Relaxed surfaces of MnPt2 (P4/mmm)

Miller indices refer to the conventional cell with roughly a = 2.8 Å, c = 11.5 Å. A slab's termination, or an adsorbate's site, needn't be the most stable one. Unless it was free, the lattice is the bulk crystal's, which may come from another functional.

A (103) slab (20 Mn and 40 Pt atoms), relaxed in r2SCAN:
60
Lattice="5.5683 0 0 0 14.2013 0 0 0 23.4466" pbc="T T F"
Mn 0 14.156 7.075
Mn 2.784 14.156 7.075
Mn 0 9.38 7.153
Mn 2.784 9.38 7.153
Pt 1.392 11.78 7.171
Pt 4.176 11.78 7.171
Pt 1.392 2.263 7.283
Pt 4.176 2.263 7.283
Pt 0 4.664 7.314
Pt 2.784 4.664 7.314
Pt 1.392 7.082 7.306
Pt 4.176 7.082 7.306
Pt 1.392 0.5 9.343
Pt 4.176 0.5 9.343
Mn 0 12.415 9.333
Mn 2.784 12.415 9.333
Pt 1.392 10.047 9.41
Pt 4.176 10.047 9.41
Mn 0 7.725 9.474
Mn 2.784 7.725 9.474
Pt 0 3.005 9.581
Pt 2.784 3.005 9.581
Pt 1.392 5.459 9.673
Pt 4.176 5.459 9.673
Pt 1.392 13.099 11.539
Pt 4.176 13.099 11.539
Mn 0 10.804 11.627
Mn 2.784 10.804 11.627
Pt 0 1.369 11.723
Pt 2.784 1.369 11.723
Pt 1.392 8.47 11.723
Pt 4.176 8.47 11.723
Mn 0 6.136 11.82
Mn 2.784 6.136 11.82
Pt 1.392 3.842 11.908
Pt 4.176 3.842 11.908
Pt 1.392 11.481 13.773
Pt 4.176 11.481 13.773
Pt 0 13.935 13.866
Pt 2.784 13.935 13.866
Pt 1.392 6.893 14.036
Pt 4.176 6.893 14.036
Mn 0 9.216 13.972
Mn 2.784 9.216 13.972
Pt 1.392 2.238 14.103
Pt 4.176 2.238 14.103
Mn 0 4.525 14.114
Mn 2.784 4.525 14.114
Pt 1.392 9.858 16.14
Pt 4.176 9.858 16.14
Pt 0 12.276 16.133
Pt 2.784 12.276 16.133
Pt 1.392 0.476 16.164
Pt 4.176 0.476 16.164
Pt 1.392 5.16 16.276
Pt 4.176 5.16 16.276
Mn 0 7.56 16.294
Mn 2.784 7.56 16.294
Mn 0 2.784 16.372
Mn 2.784 2.784 16.372

A (001) slab (4 Mn and 8 Pt atoms), relaxed in r2SCAN with the first 4 atoms held:
12
Lattice="3.9374 0 0 0 3.9374 0 0 0 23.7153" pbc="T T F"
Mn 0 0 10.997
Mn 1.969 1.969 10.997
Pt 1.969 0 12.883
Pt 0 1.969 12.883
Pt 0 0 7.177
Pt 1.969 1.969 7.177
Pt 1.969 0 9.184
Pt 0 1.969 9.184
Mn 0 0 14.804
Mn 1.969 1.969 14.804
Pt 1.969 0 16.544
Pt 0 1.969 16.544

A (102) slab (20 Mn and 40 Pt atoms), relaxed in r2SCAN with the first 22 atoms held:
60
Lattice="5.5683 0 0 2.7842 12.764 0 0 0 26.3761" pbc="T T F"
Pt 2.784 3.953 10.898
Pt 5.568 3.953 10.898
Pt 1.392 1.501 11.256
Pt 4.176 1.501 11.256
Mn 2.784 12.031 11.72
Mn 5.568 12.031 11.72
Pt 4.176 9.727 12.151
Pt 6.96 9.727 12.151
Mn 2.784 7.424 12.581
Mn 5.568 7.424 12.581
Pt 1.392 5.19 13.045
Pt 4.176 5.19 13.045
Pt 2.784 2.738 13.403
Pt 5.568 2.738 13.403
Pt 1.392 0.286 13.761
Pt 4.176 0.286 13.761
Mn 2.784 10.817 14.226
Mn 5.568 10.817 14.226
Pt 4.176 8.513 14.656
Pt 6.96 8.513 14.656
Mn 2.784 6.209 15.086
Mn 5.568 6.209 15.086
Pt 4.176 11.974 7.214
Pt 6.96 11.974 7.214
Mn 2.784 9.746 7.541
Mn 5.568 9.746 7.541
Pt 4.176 7.535 8.031
Pt 6.96 7.535 8.031
Pt 2.784 5.179 8.398
Pt 5.568 5.179 8.398
Pt 1.392 2.816 8.805
Pt 4.176 2.816 8.805
Mn 2.784 0.558 9.084
Mn 5.568 0.558 9.084
Pt 4.176 10.927 9.674
Pt 6.96 10.927 9.674
Mn 2.784 8.609 10.056
Mn 5.568 8.609 10.056
Pt 4.176 6.393 10.593
Pt 6.96 6.393 10.593
Pt 1.392 4.025 15.562
Pt 4.176 4.025 15.562
Pt 2.784 1.543 15.849
Pt 5.568 1.543 15.849
Pt 4.176 11.846 16.207
Pt 6.96 11.846 16.207
Mn 2.784 9.615 16.721
Mn 5.568 9.615 16.721
Pt 4.176 7.241 17.262
Pt 6.96 7.241 17.262
Mn 2.784 4.961 17.707
Mn 5.568 4.961 17.707
Pt 1.392 2.695 17.958
Pt 4.176 2.695 17.958
Pt 2.784 0.334 18.361
Pt 5.568 0.334 18.361
Pt 4.176 10.716 18.753
Pt 6.96 10.716 18.753
Mn 2.784 8.526 19.122
Mn 5.568 8.526 19.122

A (110) slab (24 Mn and 48 Pt atoms), relaxed in r2SCAN:
72
Lattice="3.9374 0 0 0 22.9707 0 0 0 24.1235" pbc="T T F"
Mn 0 1.959 6.998
Mn 0 9.526 6.998
Mn 0 13.445 6.998
Mn 0 21.012 6.998
Pt 1.969 0 7.162
Pt 0 5.743 7.229
Pt 1.969 11.485 7.162
Pt 0 17.228 7.229
Pt 1.969 3.811 7.269
Pt 1.969 7.674 7.269
Pt 1.969 15.296 7.269
Pt 1.969 19.16 7.269
Mn 1.969 1.873 9.049
Mn 1.969 9.613 9.049
Mn 1.969 13.358 9.049
Mn 1.969 21.098 9.049
Pt 0 0 9.054
Pt 0 3.662 9.126
Pt 0 7.823 9.126
Pt 0 11.485 9.054
Pt 0 15.147 9.126
Pt 0 19.309 9.126
Pt 1.969 5.743 9.203
Pt 1.969 17.228 9.203
Pt 1.969 0 11.056
Mn 0 1.853 11.064
Pt 1.969 3.661 11.086
Pt 0 5.743 11.104
Pt 1.969 7.824 11.086
Mn 0 9.632 11.064
Pt 1.969 11.485 11.056
Mn 0 13.338 11.064
Pt 1.969 15.146 11.086
Pt 0 17.228 11.104
Pt 1.969 19.31 11.086
Mn 0 21.118 11.064
Pt 0 3.661 13.038
Pt 1.969 5.743 13.02
Pt 0 7.824 13.038
Pt 0 15.146 13.038
Pt 1.969 17.228 13.02
Pt 0 19.31 13.038
Pt 0 0 13.067
Mn 1.969 1.853 13.059
Mn 1.969 9.632 13.059
Pt 0 11.485 13.067
Mn 1.969 13.338 13.059
Mn 1.969 21.118 13.059
Pt 0 5.743 14.921
Pt 0 17.228 14.921
Pt 1.969 3.662 14.998
Pt 1.969 7.823 14.998
Pt 1.969 15.147 14.998
Pt 1.969 19.309 14.998
Pt 1.969 0 15.07
Mn 0 1.873 15.074
Mn 0 9.613 15.074
Pt 1.969 11.485 15.07
Mn 0 13.358 15.074
Mn 0 21.098 15.074
Pt 0 3.811 16.854
Pt 1.969 5.743 16.894
Pt 0 7.674 16.854
Pt 0 15.296 16.854
Pt 1.969 17.228 16.894
Pt 0 19.16 16.854
Pt 0 0 16.961
Pt 0 11.485 16.961
Mn 1.969 1.959 17.125
Mn 1.969 9.526 17.125
Mn 1.969 13.445 17.125
Mn 1.969 21.012 17.125
